Relaxed structures: amorphous Hf69Sr31 oxide

A learned potential made each cell by melting and quenching, and DFT then relaxed it at 0 K.

A cell of the glass, with its volume free (Hf26O64Sr12), relaxed in r2SCAN+rVV10:
102
Lattice="11.3412 0 0 0 11.3412 0 0 0 11.3412" pbc="T T T"
Sr 9.988 5.358 0.014
O 7.835 9.703 0.296
O 2.288 11.268 0.277
O 3.836 8.18 0.519
O 5.281 10.719 0.536
Hf 8.667 1.823 0.725
O 10.782 2.054 0.927
Sr 6.138 4.413 1.123
O 10.342 7.564 1.058
O 6.716 2.053 1.218
O 10.545 10.404 1.196
Hf 2.551 4.537 1.262
O 3.876 2.937 1.426
O 1.127 5.879 1.591
O 6.475 7.895 1.826
Hf 6.596 10.318 2.005
O 8.24 0.297 2.186
O 4.012 5.549 2.18
Hf 4.33 7.524 2.406
Sr 1.555 10.195 2.392
O 8.872 2.855 2.59
Hf 10.937 2.761 2.819
O 1.63 3.211 2.826
O 10.514 4.844 2.84
Hf 11.161 6.882 2.774
O 7.278 5.38 3.003
O 5.116 9.361 3.188
Hf 9.747 10.451 3.156
O 5.779 0.435 3.29
Hf 7.135 1.973 3.341
O 2.671 8.19 3.28
Hf 3.487 2.348 3.38
O 11.077 8.963 3.4
O 10.804 0.81 3.541
O 7.949 9.452 3.462
O 3.006 0.421 3.649
O 5.39 3.142 3.617
O 9.287 6.907 3.748
Hf 7.308 7.465 3.87
O 5.333 6.82 4.125
Hf 8.998 4.805 4.329
Hf 4.465 10.674 4.475
Hf 5.925 4.89 4.61
O 0.754 6.788 4.562
O 10.431 3.093 4.773
O 7.528 3.447 4.836
O 7.936 0.901 4.923
Sr 1.169 4.489 5.108
O 3.105 2.913 5.236
Hf 2.355 7.738 5.273
O 7.517 5.949 5.391
O 9.643 10.453 5.406
Hf 9.999 1.309 5.589
O 3.45 9.42 5.65
O 3.139 5.994 5.728
Sr 10.314 8.017 5.741
O 7.181 8.431 5.751
O 10.127 5.343 5.928
Hf 7.63 10.354 5.872
O 5.649 11.113 6.055
O 0.261 0.765 6.458
O 5.491 4.429 6.525
Sr 6.537 2.204 6.735
O 1.233 8.296 6.877
Sr 2.242 1.625 7.237
O 9.095 1.859 7.358
Hf 3.846 5.149 7.378
O 0.999 4.284 7.471
Sr 4.703 9.338 7.646
Sr 7.355 6.665 7.705
O 7.909 10.342 7.785
Hf 10.449 5.157 7.881
O 10.357 7.16 7.945
O 4.929 6.655 8.196
O 8.538 4.671 8.296
Sr 10.37 11.097 8.311
O 3.352 3.547 8.575
O 2.491 6.226 8.605
Hf 0.88 7.753 8.775
O 6.736 2.235 9.133
O 0.899 0.99 9.215
Hf 8.696 2.837 9.165
O 4.265 11.285 9.266
O 10.738 3.654 9.438
Hf 1.565 4.387 9.431
O 2.752 8.651 9.512
O 0.313 5.999 9.725
O 11.109 9.171 9.767
Sr 6.859 11.161 9.768
O 5.506 8.788 9.871
Hf 3.955 6.953 10.033
O 9.076 0.992 10.244
O 8.508 7.43 10.417
Sr 4.499 2.198 10.455
O 3.066 5.278 10.814
Hf 3.737 10.075 10.755
O 5.72 6.212 10.854
O 1.79 3.058 11.048
Hf 0.901 1.285 11.056
O 8.409 3.569 11.109
Hf 6.759 7.888 11.154
Hf 9.792 9.011 11.269

A cell of the glass, with its volume free (Hf26O64Sr12), relaxed in r2SCAN+rVV10:
102
Lattice="11.4043 0 0 0 11.4043 0 0 0 11.4043" pbc="T T T"
O 5.8 1.758 0.101
O 10.171 7.44 0.077
O 9.53 1.052 0.231
O 3.828 0.04 0.712
Hf 10.643 2.654 0.712
O 1.482 4.896 0.836
O 6.709 6.524 0.811
O 10.179 4.745 1.047
Hf 0.053 6.405 1.153
O 4.131 8.2 1.282
O 0.557 10.188 1.292
O 6.37 11.097 1.597
O 3.6 2.759 1.698
Sr 5.569 4.639 1.792
Hf 5.119 1.306 1.936
O 0.811 2.43 2.046
Sr 6.917 8.682 2.19
O 9.162 9.634 2.218
Sr 8.469 0.592 2.368
Sr 1.974 0.373 2.452
O 9.537 2.698 2.474
Hf 2.11 3.884 2.495
O 1.11 7.591 2.475
Hf 11.017 9.367 2.744
O 6.424 2.506 2.907
O 3.338 5.655 2.859
O 10.199 6.703 2.911
Hf 3.169 7.872 2.994
Hf 9.625 4.603 3.067
O 7.684 4.79 3.341
O 0.466 4.807 3.531
O 2.471 9.613 3.762
O 11.284 11.084 3.764
O 4.571 0.716 3.924
O 6.108 9.779 4.179
O 4.727 7.356 4.33
O 3.252 3.524 4.366
Hf 0.258 6.652 4.405
Hf 7.412 3.112 4.584
O 11.345 8.655 4.744
O 8.042 1.107 4.76
O 2.206 7.026 4.816
O 9.482 3.596 4.914
Hf 3.568 5.508 4.929
O 1.881 0.895 5.101
Hf 6.338 0.076 5.221
Hf 1.207 10.343 5.241
Sr 10.604 1.496 5.374
Hf 3.639 1.795 5.367
O 5.856 2.307 5.715
Hf 5.837 8.466 5.692
O 10.382 6.212 5.895
O 7.467 4.405 6.209
O 2.303 5.103 6.458
O 4.849 5.641 6.502
Sr 9.571 8.645 6.531
O 7.11 10.108 6.467
O 11.072 10.783 6.527
O 4.793 0.326 6.624
O 7.2 7.342 6.59
Hf 9.48 4.636 6.699
O 2.233 10.126 6.988
O 4.638 8.94 7.15
Sr 2.521 7.66 7.154
O 3.625 2.589 7.266
O 10.788 3.279 7.417
Hf 6.647 5.659 7.66
Hf 5.727 2.101 7.824
O 0.362 8.416 7.809
Hf 3.548 4.55 7.881
O 7.657 1.964 8.135
Hf 3.895 10.657 8.177
O 8.548 5.341 8.307
Hf 0.524 10.554 8.391
O 5.516 4.014 8.479
Sr 7.031 9.068 8.727
O 10.37 0.391 8.91
O 3.304 6.339 8.897
O 9.273 8.225 9.037
O 4.974 0.75 9.169
Hf 0.107 3.616 9.25
O 2.241 11.306 9.225
O 2.255 3.958 9.378
O 6.307 6.763 9.356
Hf 8.861 1.359 9.637
O 0.033 5.574 9.554
Hf 11.096 7.659 9.553
O 4.543 9.621 9.805
O 7.593 11.234 10.039
O 0.212 9.547 10.074
O 9.697 3.258 10.184
Sr 3.132 1.901 10.603
Hf 2.447 5.664 10.578
O 0.681 2.359 10.693
Sr 8.526 5.746 10.673
O 1.369 7.286 11.038
Hf 5.768 11.056 11.014
Hf 5.394 7.374 11.08
O 6.593 9.071 11.228
Sr 9.501 9.926 11.178
Sr 2.387 9.578 11.257
O 4.216 5.672 11.376
